Relaxed point defects in ZnAlAsSe (R3m)

Each is one defect in a periodic cell, named by the atoms that it adds and removes. Nearby atoms may have rearranged, and its site needn't be the most stable one. Unless it was free, the lattice is the bulk crystal's, which may come from another functional.

Fe in place of one Al atom (Al11As12FeSe12Zn12, charge -2, atomic moments summing to 2.8 μB), relaxed in r2SCAN:
48
Lattice="-8.0216 2.3156 -6.543 -2.0054 -8.1047 -6.543 -10.027 1.1578 6.543" pbc="T T T"
As -10.039 -5.803 -10.638
Al -10.019 -3.481 -9.875
Se -4.001 -6.959 -7.451
Se -14.057 -3.476 -7.481
Se -5.992 -3.465 -7.462
Se -10.032 -3.486 -7.443
Se -8.023 0.008 -7.45
Zn -20.004 -4.604 -6.523
Zn -16.097 -4.598 -6.538
Zn -12.085 -4.615 -6.488
Zn -7.997 -4.621 -6.491
Zn -10.025 -1.167 -6.54
As -11.986 -4.666 -4.099
As -8.068 -4.664 -4.108
As -16.05 -4.633 -4.11
As -3.989 -4.627 -4.13
As -18.051 -1.171 -4.106
As -14.023 -1.155 -4.131
As -10.025 -1.169 -4.117
As -5.998 -1.15 -4.127
As -12.036 2.314 -4.118
Al -14.005 -5.753 -3.373
Al -6.041 -5.748 -3.397
Al -12.037 -2.372 -3.387
Al -7.994 -2.368 -3.393
Al -16.024 -2.31 -3.364
Al -3.987 -2.307 -3.359
Al -14.083 1.173 -3.386
Fe -10.023 -5.794 -3.302
Al -10.041 1.143 -3.336
Al -6.012 1.16 -3.333
Se -10.033 -5.794 -0.893
Se -12.012 -2.318 -0.918
Se -8.024 -2.335 -0.933
Se -4.01 -2.316 -0.913
Se -14.027 1.167 -0.917
Se -10.031 1.158 -0.901
Se -6.029 1.154 -0.902
Zn -14.014 -3.48 -0.017
Zn -10.02 -3.539 0.008
Zn -6.037 -3.495 -0.011
Zn -16.034 0.014 -0.013
Zn -12.037 -0.007 0.004
Zn -4.017 0.008 0.002
Zn -8.039 -0.049 0.053
As -12.015 0.004 2.431
As -8.023 0.048 2.443
Al -9.974 -1.155 3.171

Fe in place of one Al atom (Al11As12FeSe12Zn12, atomic moments summing to 4.3 μB), relaxed in r2SCAN:
48
Lattice="-8.0216 2.3156 -6.543 -2.0054 -8.1047 -6.543 -10.027 1.1578 6.543" pbc="T T T"
Zn -10.03 -5.789 -13.074
As -10.02 -5.791 -10.653
Al -10.022 -3.472 -9.886
Se -4.006 -6.954 -7.452
Se -14.034 -3.48 -7.445
Se -10.026 -3.471 -7.446
Se -6.017 -3.48 -7.448
Se -8.018 0.006 -7.449
Zn -16.044 -4.641 -6.537
Zn -12.033 -4.639 -6.547
Zn -8.028 -4.634 -6.545
Zn -10.029 -1.154 -6.545
As -12.003 -4.653 -4.119
As -16.032 -4.639 -4.115
As -8.024 -4.639 -4.114
As -4.006 -4.635 -4.128
As -18.045 -1.152 -4.115
As -14.041 -1.166 -4.126
As -10.024 -1.162 -4.124
As -6.012 -1.161 -4.128
As -12.03 2.311 -4.124
Al -14.022 -5.801 -3.351
Al -16.041 -2.32 -3.351
Al -12.03 -2.322 -3.357
Al -14.037 1.153 -3.356
Al -10.025 1.154 -3.355
Fe -10.011 -5.786 -3.307
Al -6.007 -5.795 -3.348
Al -8.017 -2.314 -3.347
Al -4.011 -2.321 -3.349
Al -6.007 1.152 -3.344
Se -10.022 -5.79 -0.88
Se -12.032 -2.323 -0.911
Se -8.021 -2.314 -0.901
Se -4.011 -2.317 -0.908
Se -14.037 1.153 -0.91
Se -10.029 1.155 -0.914
Se -6.014 1.156 -0.903
Zn -14.039 -3.482 -0.009
Zn -10.032 -3.473 0.007
Zn -6.023 -3.482 -0.004
Zn -16.046 -0.005 -0.009
Zn -12.036 -0.009 -0.008
Zn -8.028 0.001 -0.003
Zn -4.013 -0.003 -0.002
As -12.038 -0.01 2.415
As -8.021 0.027 2.425
Al -10.024 -1.146 3.194

Fe in place of one Al atom (Al11As12FeSe12Zn12, charge +2, atomic moments summing to 2.9 μB), loosely relaxed in r2SCAN:
48
Lattice="-8.0216 2.3156 -6.543 -2.0054 -8.1047 -6.543 -10.027 1.1578 6.543" pbc="T T T"
As -9.994 -5.775 -10.656
Al -10.051 -3.457 -9.9
Se -3.996 -6.945 -7.441
Se -14.031 -3.487 -7.412
Se -10.011 -3.452 -7.445
Se -6.031 -3.492 -7.441
Se -8.006 0.005 -7.442
Zn -16.039 -4.669 -6.561
Zn -11.988 -4.636 -6.58
Zn -8.034 -4.647 -6.596
Zn -4.025 -4.637 -6.552
Zn -6.023 -1.18 -6.557
Zn -10.027 -1.14 -6.55
Zn -8.051 2.293 -6.537
As -16.018 -4.65 -4.128
As -8.067 -4.664 -4.114
As -11.931 -4.622 -4.095
As -4.048 -4.626 -4.129
As -14.062 -1.178 -4.132
As -6.027 -1.202 -4.133
As -18.047 -1.133 -4.125
As -10.039 -1.14 -4.127
As -12.02 2.289 -4.13
Al -6.011 1.12 -3.361
Al -10.006 1.166 -3.356
Al -6.018 -5.855 -3.31
Al -14.012 -5.816 -3.329
Fe -10.02 -5.792 -3.3
Al -16.067 -2.335 -3.348
Al -12.049 -2.274 -3.338
Al -8.075 -2.294 -3.312
Al -4.019 -2.325 -3.33
Al -14.007 1.115 -3.342
Se -10.036 -5.792 -0.924
Se -12.049 -2.313 -0.903
Se -8.026 -2.311 -0.872
Se -4.006 -2.315 -0.899
Se -14.044 1.139 -0.906
Se -10.01 1.165 -0.897
Se -5.992 1.152 -0.907
Zn -6.014 -3.475 -0.006
Zn -10.055 -3.449 -0.014
Zn -12.031 0.001 -0.02
Zn -8.004 0.029 -0.041
Zn -3.998 -0.011 -0.01
As -12.026 0 2.402
As -7.96 0.076 2.445
Al -10.033 -1.128 3.213

Si in place of one As atom (Al12As11Se12SiZn12, charge +1, atomic moments summing to 1 μB), loosely relaxed in r2SCAN:
48
Lattice="-8.0216 2.3156 -6.543 -2.0054 -8.1047 -6.543 -10.027 1.1578 6.543" pbc="T T T"
Si -10.005 -5.775 -10.663
Al -10.092 -3.43 -9.93
Se -14.028 -3.468 -7.455
Se -10.026 -3.476 -7.469
Se -6.019 -3.48 -7.46
Se -3.993 -6.948 -7.432
Se -8.013 0.009 -7.434
Zn -16.027 -4.629 -6.553
Zn -8.033 -4.64 -6.563
Zn -10.032 -1.16 -6.554
Zn -12.031 -4.614 -6.548
As -16.04 -4.632 -4.131
As -12.032 -4.61 -4.122
As -8.036 -4.641 -4.133
As -4.049 -4.596 -4.148
As -18.048 -1.158 -4.128
As -14.037 -1.158 -4.135
As -10.014 -1.157 -4.129
As -6.006 -1.21 -4.15
As -12.028 2.329 -4.13
Al -10.041 -5.799 -3.368
Al -6.029 -5.777 -3.35
Al -8.019 -2.332 -3.352
Al -6.009 1.081 -3.394
Al -14.031 -5.791 -3.348
Al -16.054 -2.323 -3.348
Al -12.042 -2.304 -3.337
Al -4.006 -2.312 -3.344
Al -14.035 1.145 -3.337
Al -10.059 1.143 -3.311
Se -9.998 -5.768 -0.907
Se -12.023 -2.303 -0.902
Se -8.011 -2.314 -0.914
Se -4.005 -2.311 -0.906
Se -14.025 1.163 -0.902
Se -10.012 1.17 -0.882
Se -6.02 1.159 -0.932
Zn -11.984 -6.926 -0.046
Zn -14.04 -3.466 -0.023
Zn -10.02 -3.453 -0.007
Zn -6.015 -3.475 -0.017
Zn -16.037 -0.014 -0.026
Zn -12.037 0 0
Zn -8.009 -0.009 -0.015
Zn -4.016 0.001 -0.013
As -12.025 0.004 2.425
As -8.004 -0.012 2.414
Al -10.025 -1.153 3.193

Si in place of one As atom (Al24As23Se24SiZn24, charge -1), relaxed in r2SCAN:
96
Lattice="12.0324 6.9469 0 12.0324 -6.9469 0 -4.0108 4.6313 -13.086" pbc="T T T"
Zn 6.015 1.136 -13.069
Zn 10.033 1.14 -13.071
Zn 14.038 1.159 -13.077
Zn -0.01 4.636 -13.069
Zn 4.018 4.634 -13.083
Zn 8.015 4.626 -13.075
Zn 12.032 4.626 -13.081
Zn 16.061 4.642 -13.064
Zn 6.029 8.115 -13.062
Zn 10.01 8.113 -13.069
Zn 14.029 8.107 -13.078
Zn 8.02 -2.321 -12.987
Si 8.021 -2.314 -10.659
As 2.008 1.156 -10.656
As 10.026 1.175 -10.652
As 14.033 1.154 -10.656
As 0.011 4.62 -10.651
As 4.012 4.634 -10.661
As 8.022 4.635 -10.655
As 12.035 4.631 -10.659
As 10.041 8.106 -10.651
As 6.023 1.171 -10.65
As 16.036 4.624 -10.648
As 6.003 8.102 -10.645
Al 4.024 -0.004 -9.901
Al 8.028 -0.05 -9.909
Al 12.023 -0.009 -9.902
Al -2.048 3.501 -9.907
Al 2.012 3.475 -9.897
Al 6.016 3.475 -9.895
Al 10.033 3.477 -9.894
Al 14.039 3.473 -9.896
Al 18.095 3.499 -9.904
Al 4.011 6.944 -9.891
Al 12.033 6.944 -9.894
Al 8.026 6.959 -9.903
Se 4.016 -0.006 -7.452
Se 12.026 -0.013 -7.453
Se 2.015 3.467 -7.451
Se 8.026 6.964 -7.454
Se 10.046 -3.481 -7.439
Se 8.023 0.022 -7.44
Se 16.043 -0.003 -7.444
Se 6.023 3.481 -7.449
Se 10.027 3.478 -7.448
Se 14.034 3.468 -7.449
Se 18.027 3.467 -7.438
Se 12.036 6.945 -7.448
Zn 4.021 2.31 -6.551
Zn 12.029 2.303 -6.553
Zn 20.052 2.345 -6.552
Zn 6.036 -1.162 -6.549
Zn 10.007 -1.166 -6.548
Zn 14.035 -1.166 -6.545
Zn 0.003 2.321 -6.537
Zn 8.023 2.314 -6.531
Zn 16.042 2.317 -6.53
Zn 6.03 5.799 -6.545
Zn 10.019 5.794 -6.543
Zn 14.04 5.783 -6.542
As 12.039 -4.632 -4.113
As 6.016 -1.153 -4.119
As 10.026 -1.161 -4.118
As 14.036 -1.162 -4.118
As 18.052 -1.152 -4.118
As 4.017 2.318 -4.127
As 8.026 2.323 -4.107
As 12.031 2.309 -4.129
As 16.036 2.315 -4.105
As 20.051 2.32 -4.125
As 10.028 5.792 -4.118
As 14.039 5.788 -4.117
Al 8.021 -2.316 -3.341
Al 12.032 -2.319 -3.337
Al 16.049 -2.316 -3.349
Al 2.016 1.159 -3.339
Al 6.021 1.16 -3.342
Al 10.03 1.154 -3.343
Al 14.034 1.153 -3.339
Al 18.051 1.162 -3.34
Al 22.057 1.164 -3.343
Al 8.026 4.636 -3.335
Al 12.034 4.623 -3.345
Al 16.046 4.633 -3.341
Se 8.021 -2.318 -0.901
Se 12.034 -2.323 -0.898
Se 16.045 -2.318 -0.91
Se 2.011 1.154 -0.918
Se 6.018 1.158 -0.903
Se 10.031 1.163 -0.904
Se 14.034 1.154 -0.901
Se 18.05 1.157 -0.901
Se 22.06 1.156 -0.922
Se 8.026 4.636 -0.898
Se 12.031 4.628 -0.923
Se 16.036 4.633 -0.902

Si in place of one As atom (Al24As23Se24SiZn24, atomic moments summing to 0.5 μB), relaxed in r2SCAN:
96
Lattice="12.0324 6.9469 0 12.0324 -6.9469 0 -4.0108 4.6313 -13.086" pbc="T T T"
Zn 8.007 11.55 -13.051
Si 8.084 -2.323 -10.714
As 10 1.108 -10.671
As 1.998 1.166 -10.665
As 5.993 1.176 -10.664
As 14.035 1.159 -10.667
As 0.012 4.62 -10.673
As 8.023 4.634 -10.667
As 12.025 4.605 -10.671
As 16.032 4.646 -10.676
As 4.024 4.655 -10.673
As 6.045 8.148 -10.672
As 10.05 8.087 -10.672
Al 3.996 0.013 -9.892
Al 7.945 -0.029 -9.85
Al 12.022 -0.022 -9.892
Al 10.008 3.447 -9.893
Al -2.012 3.463 -9.885
Al 2.012 3.486 -9.898
Al 6.016 3.487 -9.891
Al 14.031 3.467 -9.893
Al 18.033 3.533 -9.861
Al 12.035 6.929 -9.895
Al 4.015 6.97 -9.888
Al 8.04 6.956 -9.896
Se 4.014 -0.002 -7.454
Se 12.036 -0.007 -7.455
Se 16.051 0.005 -7.453
Se 2.017 3.468 -7.46
Se 6.02 3.479 -7.452
Se 10.03 3.471 -7.456
Se 14.043 3.47 -7.459
Se 8.029 6.948 -7.458
Se 12.042 6.941 -7.456
Se 10.051 -3.484 -7.435
Se 8.018 0.023 -7.419
Se 18.047 3.481 -7.432
Zn 12.037 2.309 -6.555
Zn 10.021 -1.166 -6.547
Zn 14.039 -1.168 -6.549
Zn 6.023 -1.146 -6.529
Zn 0.015 2.316 -6.539
Zn 4.015 2.313 -6.548
Zn 8.024 2.338 -6.523
Zn 16.037 2.314 -6.533
Zn 20.066 2.32 -6.549
Zn 6.029 5.795 -6.542
Zn 10.031 5.79 -6.548
Zn 14.042 5.783 -6.545
As 12.038 -4.632 -4.122
As 6.016 -1.154 -4.111
As 10.027 -1.162 -4.123
As 14.04 -1.16 -4.127
As 18.048 -1.155 -4.119
As 4.012 2.316 -4.128
As 8.024 2.321 -4.105
As 12.034 2.311 -4.136
As 16.041 2.316 -4.115
As 20.052 2.318 -4.129
As 10.026 5.789 -4.128
As 14.04 5.787 -4.127
Al 16.044 -2.32 -3.352
Al 2.01 1.155 -3.352
Al 10.033 1.154 -3.356
Al 14.036 1.154 -3.352
Al 22.059 1.16 -3.358
Al 12.034 4.624 -3.363
Al 8.023 -2.317 -3.346
Al 12.035 -2.319 -3.349
Al 6.016 1.161 -3.348
Al 18.051 1.16 -3.35
Al 8.024 4.636 -3.343
Al 16.044 4.632 -3.349
Se 8.018 -2.317 -0.906
Se 12.028 -2.323 -0.907
Se 16.034 -2.329 -0.909
Se 2.005 1.141 -0.929
Se 6.016 1.159 -0.91
Se 10.032 1.158 -0.914
Se 14.037 1.154 -0.911
Se 18.042 1.156 -0.911
Se 22.058 1.154 -0.931
Se 8.021 4.635 -0.904
Se 12.033 4.615 -0.937
Se 16.043 4.63 -0.913
Zn 10.022 -3.493 -0.004
Zn 14.028 -3.509 -0.014
Zn 4 -0.001 -0.009
Zn 8.026 0.005 -0.012
Zn 12.033 -0.005 -0.007
Zn 16.039 -0.013 -0.01
Zn 20.063 0.014 -0.016
Zn 6.014 3.474 -0.006
Zn 10.035 3.475 -0.015
Zn 14.035 3.478 -0.009
Zn 18.042 3.473 -0.003

Sn in place of one As atom (Al12As11Se12SnZn12, charge +3), loosely relaxed in r2SCAN:
48
Lattice="-8.0216 2.3156 -6.543 -2.0054 -8.1047 -6.543 -10.027 1.1578 6.543" pbc="T T T"
Sn -9.923 -5.756 -10.507
Al -10.142 -3.181 -9.855
Se -6.02 -3.486 -7.459
Se -4.036 -6.914 -7.413
Se -14.039 -3.461 -7.44
Se -10.031 -3.481 -7.446
Se -8.004 -0.059 -7.422
Zn -15.998 -4.67 -6.56
Zn -10.077 -1.151 -6.559
Zn -12.055 -4.576 -6.525
Zn -8.013 -4.626 -6.548
Zn -14.046 -1.166 -6.543
As -4.106 -4.558 -4.165
As -5.994 -1.298 -4.171
As -16.019 -4.619 -4.146
As -12.021 -4.606 -4.11
As -8.046 -4.643 -4.128
As -18.023 -1.183 -4.146
As -14.03 -1.158 -4.129
As -9.993 -1.191 -4.141
As -12.07 2.371 -4.143
Al -10.036 -5.806 -3.376
Al -14.019 -5.784 -3.349
Al -6.047 -5.745 -3.31
Al -8.004 -2.359 -3.308
Al -16.037 -2.328 -3.324
Al -12.063 -2.319 -3.311
Al -3.986 -2.31 -3.336
Al -5.79 0.896 -3.335
Al -14.066 1.127 -3.318
Al -10.407 0.958 -3.184
Se -9.986 -5.785 -0.887
Se -12.007 -2.285 -0.888
Se -8.013 -2.332 -0.894
Se -4.022 -2.321 -0.906
Se -13.996 1.148 -0.895
Se -9.976 1.194 -0.86
Se -6.03 1.162 -0.921
Zn -14.022 -3.405 -0.027
Zn -10.031 -3.447 -0.018
Zn -7.988 -0.052 0.006
Zn -15.974 -0.033 -0.033
Zn -12.023 0.002 0.04
Zn -4.035 -0.041 -0.019
As -8.005 -0.019 2.421
As -12.007 0.007 2.453
Al -10.017 -1.174 3.186
Zn -10.023 1.145 5.968

Sn in place of one As atom (Al12As11Se12SnZn12, charge +2, atomic moments summing to 0.6 μB), relaxed in r2SCAN:
48
Lattice="-8.0216 2.3156 -6.543 -2.0054 -8.1047 -6.543 -10.027 1.1578 6.543" pbc="T T T"
Sn -9.91 -5.73 -10.74
Al -10.14 -3.261 -9.828
Se -4.045 -6.916 -7.466
Se -6.012 -3.48 -7.458
Se -8.001 -0.051 -7.468
Se -14.046 -3.463 -7.438
Se -10.027 -3.455 -7.416
Zn -16.039 -4.647 -6.565
Zn -8.01 -4.626 -6.556
Zn -12.048 -4.573 -6.534
Zn -14.038 -1.16 -6.543
Zn -10.036 -1.138 -6.548
As -4.086 -4.565 -4.151
As -5.993 -1.267 -4.151
As -16.054 -4.624 -4.149
As -12.033 -4.606 -4.121
As -8.041 -4.648 -4.135
As -18.044 -1.192 -4.149
As -14.031 -1.161 -4.127
As -9.983 -1.176 -4.124
As -12.028 2.357 -4.127
Al -14.041 -5.785 -3.37
Al -10.042 -5.806 -3.386
Al -6.037 -5.747 -3.316
Al -7.994 -2.363 -3.316
Al -16.048 -2.328 -3.332
Al -12.053 -2.318 -3.32
Al -3.989 -2.309 -3.331
Al -5.875 0.945 -3.29
Al -14.047 1.131 -3.322
Al -10.329 0.983 -3.157
Se -10.003 -5.783 -0.931
Se -12.013 -2.299 -0.895
Se -8.015 -2.334 -0.896
Se -4.005 -2.321 -0.893
Se -5.999 1.145 -0.877
Se -14.012 1.156 -0.898
Se -9.983 1.18 -0.826
Zn -10.032 -3.472 -0.02
Zn -14.028 -3.445 -0.022
Zn -16.006 -0.02 -0.021
Zn -12.043 -0.008 0.026
Zn -7.976 -0.049 0.009
Zn -4.002 -0.03 -0.008
As -12.016 0.002 2.435
As -7.999 -0.026 2.42
Al -10.022 -1.18 3.171
Zn -10.039 1.146 6.184

Sn in place of one As atom (Al24As23Se24SnZn24, charge -1), relaxed in r2SCAN:
96
Lattice="12.0324 6.9469 0 12.0324 -6.9469 0 -4.0108 4.6313 -13.086" pbc="T T T"
Zn 6.012 1.141 -13.068
Zn 10.03 1.15 -13.069
Zn 14.037 1.158 -13.076
Zn -0.007 4.629 -13.066
Zn 8.013 4.627 -13.07
Zn 16.058 4.641 -13.058
Zn 6.024 8.116 -13.061
Zn 10.013 8.111 -13.071
Zn 14.029 8.104 -13.075
Sn 8.018 -2.315 -10.683
As 14.023 1.147 -10.655
As 2.013 1.151 -10.655
As 0.053 4.616 -10.651
As 4.009 4.631 -10.667
As 8.022 4.642 -10.654
As 12.035 4.629 -10.667
As 10.064 8.065 -10.653
As 6 1.211 -10.65
As 10.047 1.214 -10.65
As 15.987 4.624 -10.646
As 5.977 8.058 -10.645
Al 4.028 -0.006 -9.897
Al 12.017 -0.015 -9.899
Al 8.027 0.091 -9.858
Al -1.929 3.429 -9.859
Al 17.968 3.425 -9.86
Al 2.035 3.465 -9.896
Al 6.011 3.502 -9.895
Al 10.037 3.504 -9.895
Al 14.012 3.461 -9.891
Al 3.987 6.922 -9.888
Al 12.052 6.923 -9.894
Al 8.025 6.961 -9.9
Se 4.016 -0.008 -7.453
Se 12.022 -0.021 -7.454
Se 2.02 3.46 -7.45
Se 6.026 3.49 -7.45
Se 8.025 6.962 -7.456
Se 10.063 -3.5 -7.403
Se 16.037 -0.008 -7.441
Se 8.021 0.053 -7.398
Se 10.026 3.486 -7.449
Se 14.021 3.457 -7.445
Se 17.995 3.456 -7.408
Se 12.041 6.941 -7.448
Zn 4.031 2.31 -6.562
Zn 12.012 2.291 -6.557
Zn 20.04 2.339 -6.56
Zn 6.031 -1.159 -6.546
Zn 10.006 -1.168 -6.546
Zn 14.032 -1.171 -6.545
Zn 0.019 2.308 -6.517
Zn 8.025 2.342 -6.506
Zn 16.02 2.301 -6.504
Zn 6.028 5.802 -6.541
Zn 10.021 5.797 -6.544
Zn 14.041 5.775 -6.544
As 12.045 -4.636 -4.101
As 6.014 -1.152 -4.115
As 10.026 -1.164 -4.116
As 14.034 -1.166 -4.119
As 18.053 -1.149 -4.115
As 4.029 2.323 -4.144
As 8.028 2.331 -4.089
As 12.026 2.295 -4.141
As 16.025 2.309 -4.086
As 20.039 2.325 -4.138
As 10.026 5.792 -4.123
As 14.041 5.785 -4.122
Al 16.049 -2.317 -3.353
Al 2.034 1.163 -3.36
Al 22.044 1.17 -3.368
Al 12.033 4.608 -3.371
Al 8.019 -2.316 -3.344
Al 12.032 -2.322 -3.334
Al 14.025 1.145 -3.334
Al 6.022 1.161 -3.342
Al 10.029 1.15 -3.34
Al 18.048 1.164 -3.34
Al 8.026 4.642 -3.327
Al 16.044 4.632 -3.339
Se 22.031 1.175 -0.957
Se 12.031 4.597 -0.959
Se 8.016 -2.316 -0.906
Se 12.03 -2.321 -0.894
Se 16.046 -2.317 -0.913
Se 14.028 1.15 -0.899
Se 2.045 1.173 -0.949
Se 6.017 1.158 -0.903
Se 10.03 1.162 -0.903
Se 18.051 1.157 -0.902
Se 8.024 4.641 -0.891
Se 16.038 4.63 -0.9
Zn 12.035 6.951 -0.093
Zn 8.027 0.002 -0.001
Zn 16.042 -0.005 -0.001

Sn in place of one As atom (Al24As23Se24SnZn24, charge +1, atomic moments summing to 1.1 μB), relaxed in r2SCAN:
96
Lattice="12.0324 6.9469 0 12.0324 -6.9469 0 -4.0108 4.6313 -13.086" pbc="T T T"
Sn 8.08 -2.318 -10.668
As 1.997 1.158 -10.664
As 5.933 1.245 -10.679
As 10.027 1.16 -10.677
As 14.024 1.152 -10.665
As 0.062 4.627 -10.673
As 8.017 4.636 -10.664
As 12.031 4.598 -10.672
As 4.012 4.661 -10.674
As 15.974 4.653 -10.678
As 10.074 8.002 -10.677
As 6.024 8.089 -10.679
Al 3.988 0.016 -9.872
Al 12.022 -0.017 -9.877
Al -1.833 3.329 -9.882
Al 14.001 3.447 -9.879
Al 2.041 3.469 -9.888
Al 5.999 3.532 -9.878
Al 10.015 3.482 -9.883
Al 8.039 6.938 -9.874
Al 12.067 6.891 -9.88
Al 3.985 6.951 -9.877
Al 7.933 0.21 -9.848
Al 17.833 3.401 -9.819
Se 12.035 -0.005 -7.452
Se 2.015 3.471 -7.456
Se 10.031 3.473 -7.451
Se 10.044 -3.493 -7.445
Se 4.002 0.005 -7.447
Se 8.014 0.027 -7.43
Se 16.043 0.001 -7.447
Se 6.013 3.486 -7.446
Se 14.041 3.466 -7.449
Se 18.039 3.478 -7.42
Se 8.025 6.935 -7.448
Se 12.041 6.935 -7.446
Zn 10.032 -1.16 -6.555
Zn 12.034 2.312 -6.552
Zn 14.037 -1.169 -6.545
Zn 6.003 -1.129 -6.534
Zn 0.022 2.307 -6.538
Zn 4.01 2.321 -6.545
Zn 8.021 2.349 -6.519
Zn 16.021 2.303 -6.511
Zn 20.064 2.294 -6.549
Zn 6.018 5.795 -6.533
Zn 10.032 5.786 -6.543
Zn 14.038 5.778 -6.541
As 12.035 -4.632 -4.119
As 6.014 -1.156 -4.119
As 10.023 -1.16 -4.133
As 14.038 -1.161 -4.127
As 18.05 -1.154 -4.115
As 4.017 2.319 -4.127
As 8.024 2.321 -4.106
As 12.034 2.309 -4.133
As 16.042 2.316 -4.101
As 20.05 2.32 -4.131
As 10.028 5.79 -4.12
As 14.04 5.786 -4.121
Al 8.022 -2.314 -3.356
Al 12.033 -2.314 -3.361
Al 16.045 -2.315 -3.359
Al 14.036 1.149 -3.355
Al 2.016 1.158 -3.377
Al 6.019 1.158 -3.354
Al 10.031 1.154 -3.361
Al 22.056 1.163 -3.372
Al 12.035 4.621 -3.377
Al 18.053 1.157 -3.349
Al 8.023 4.635 -3.349
Al 16.046 4.632 -3.349
Se 8.009 -2.304 -0.917
Se 12.029 -2.303 -0.918
Se 16.044 -2.319 -0.918
Se 14.039 1.135 -0.916
Se 2.045 1.173 -0.916
Se 6.018 1.16 -0.917
Se 10.028 1.153 -0.92
Se 18.041 1.157 -0.911
Se 22.022 1.183 -0.91
Se 8.01 4.622 -0.907
Se 12.041 4.579 -0.916
Se 16.048 4.622 -0.91
Zn 12.035 6.938 -0.315
Zn 10.021 -3.428 -0.013
Zn 14.032 -3.441 -0.015
Zn 4.04 -0.026 -0.002
Zn 8.024 0.01 -0.011
Zn 12.027 0.005 -0.001
Zn 16.043 -0.013 -0.008
Zn 20.025 -0.021 -0.014
Zn 14.071 3.436 -0.008
Zn 6.005 3.467 -0.002
Zn 10.001 3.458 -0.019
Zn 18.048 3.47 0

Sn in place of one As atom (Al24As23Se24SnZn24, atomic moments summing to 0.5 μB), relaxed in r2SCAN:
96
Lattice="12.0324 6.9469 0 12.0324 -6.9469 0 -4.0108 4.6313 -13.086" pbc="T T T"
Sn 8.086 -2.315 -10.756
As 10.007 1.139 -10.671
As 2.004 1.162 -10.666
As 5.957 1.234 -10.674
As 14.026 1.151 -10.668
As 0.033 4.614 -10.67
As 8.025 4.639 -10.67
As 12.038 4.594 -10.672
As 16.009 4.647 -10.671
As 4.015 4.669 -10.675
As 10.075 8.028 -10.674
As 6.034 8.124 -10.666
Al 4.002 0.015 -9.885
Al 12.016 -0.026 -9.895
Al 2.03 3.48 -9.901
Al 6.007 3.525 -9.894
Al 10.019 3.464 -9.897
Al 14.025 3.452 -9.889
Al 8.043 6.948 -9.889
Al 12.062 6.898 -9.898
Al 4.003 6.965 -9.886
Al 7.925 0.125 -9.816
Al -1.908 3.362 -9.84
Al 17.925 3.458 -9.78
Se 4.014 0.002 -7.452
Se 12.032 -0.02 -7.461
Se 2.023 3.467 -7.463
Se 6.029 3.494 -7.458
Se 10.036 3.474 -7.458
Se 14.041 3.461 -7.452
Se 8.034 6.947 -7.455
Se 12.05 6.937 -7.46
Se 10.065 -3.501 -7.405
Se 8.014 0.045 -7.392
Se 16.05 0.002 -7.447
Se 18.023 3.473 -7.378
Zn 14.039 -1.171 -6.55
Zn 4.032 2.322 -6.563
Zn 12.031 2.291 -6.564
Zn 10.041 5.788 -6.55
Zn 10.023 -1.164 -6.547
Zn 6.017 -1.133 -6.516
Zn 0.033 2.304 -6.531
Zn 16.021 2.3 -6.497
Zn 20.066 2.311 -6.546
Zn 8.026 2.355 -6.507
Zn 6.03 5.8 -6.534
Zn 14.044 5.776 -6.547
As 4.031 2.327 -4.15
As 12.048 -4.632 -4.119
As 10.028 -1.158 -4.122
As 14.04 -1.16 -4.128
As 6.016 -1.149 -4.102
As 18.055 -1.148 -4.111
As 8.03 2.33 -4.093
As 12.036 2.301 -4.15
As 16.039 2.314 -4.086
As 20.046 2.327 -4.135
As 10.031 5.793 -4.13
As 14.046 5.788 -4.132
Al 12.037 -2.318 -3.354
Al 16.048 -2.316 -3.359
Al 2.035 1.165 -3.384
Al 10.037 1.158 -3.352
Al 22.054 1.171 -3.383
Al 12.039 4.612 -3.389
Al 8.024 -2.311 -3.347
Al 14.033 1.149 -3.347
Al 6.021 1.168 -3.346
Al 18.057 1.162 -3.338
Al 8.031 4.644 -3.34
Al 16.044 4.635 -3.342
Se 2.056 1.17 -0.97
Se 22.035 1.176 -0.966
Se 12.042 4.597 -0.971
Se 8.017 -2.306 -0.908
Se 12.028 -2.314 -0.911
Se 16.038 -2.324 -0.917
Se 14.036 1.147 -0.91
Se 6.016 1.164 -0.909
Se 10.032 1.172 -0.91
Se 18.048 1.154 -0.9
Se 8.021 4.638 -0.9
Se 16.044 4.627 -0.906
Zn 12.045 6.952 -0.179
Zn 10.023 -3.479 -0.014
Zn 14.027 -3.49 -0.015
Zn 4.009 -0.009 -0.004
Zn 8.028 0.015 -0.013
Zn 12.027 0.002 -0.005
Zn 16.041 -0.013 -0.009
Zn 20.071 0.005 -0.009
Zn 6.013 3.475 -0.006
Zn 10.037 3.499 -0.011
Zn 14.04 3.471 -0.011
Zn 18.045 3.473 -0.002

Sb in place of one Se atom (Al12As12SbSe11Zn12, charge +1, atomic moments summing to 1.1 μB), relaxed in r2SCAN:
48
Lattice="-8.0216 2.3156 -6.543 -2.0054 -8.1047 -6.543 -10.027 1.1578 6.543" pbc="T T T"
As -10.016 -5.785 -10.601
Al -10.03 -3.451 -9.884
Se -14.029 -3.478 -7.452
Se -6.014 -3.473 -7.457
Se -4.025 -6.935 -7.44
Se -10.018 -3.466 -7.436
Se -8.022 -0.011 -7.439
Zn -12.03 -4.63 -6.575
Zn -8.011 -4.626 -6.58
Zn -15.96 -4.762 -6.535
Zn -4.021 -4.622 -6.534
Zn -10.042 -1.163 -6.538
Zn -6.019 -1.17 -6.539
Zn -8.169 2.236 -6.457
As -16.032 -4.64 -4.102
As -12.05 -4.61 -4.137
As -7.979 -4.609 -4.143
As -4.01 -4.626 -4.118
As -14.035 -1.16 -4.137
As -10.026 -1.156 -4.12
As -6.01 -1.166 -4.122
As -18.047 -1.147 -4.099
As -12.028 2.311 -4.121
Al -10.009 -5.786 -3.546
Al -16.033 -2.314 -3.359
Al -14.026 -5.804 -3.34
Al -5.999 -5.803 -3.348
Al -12.032 -2.298 -3.345
Al -8.022 -2.298 -3.347
Al -4.01 -2.317 -3.34
Al -14.02 1.144 -3.348
Al -10.041 1.147 -3.336
Al -5.997 1.138 -3.342
Se -12.079 -2.263 -0.908
Se -8.021 -2.317 -0.908
Se -4.009 -2.318 -0.901
Se -14.02 1.09 -0.911
Se -10.017 1.159 -0.896
Se -6.003 1.158 -0.894
Sb -10.009 -5.781 -0.837
Zn -6.023 -3.48 -0.009
Zn -10.101 -3.345 0.012
Zn -12.028 0.007 0.01
Zn -8.016 -0.008 -0.033
Zn -4.021 -0.016 0.004
As -12.032 -0.002 2.428
As -8.01 -0.033 2.404
Al -10.032 -1.144 3.204
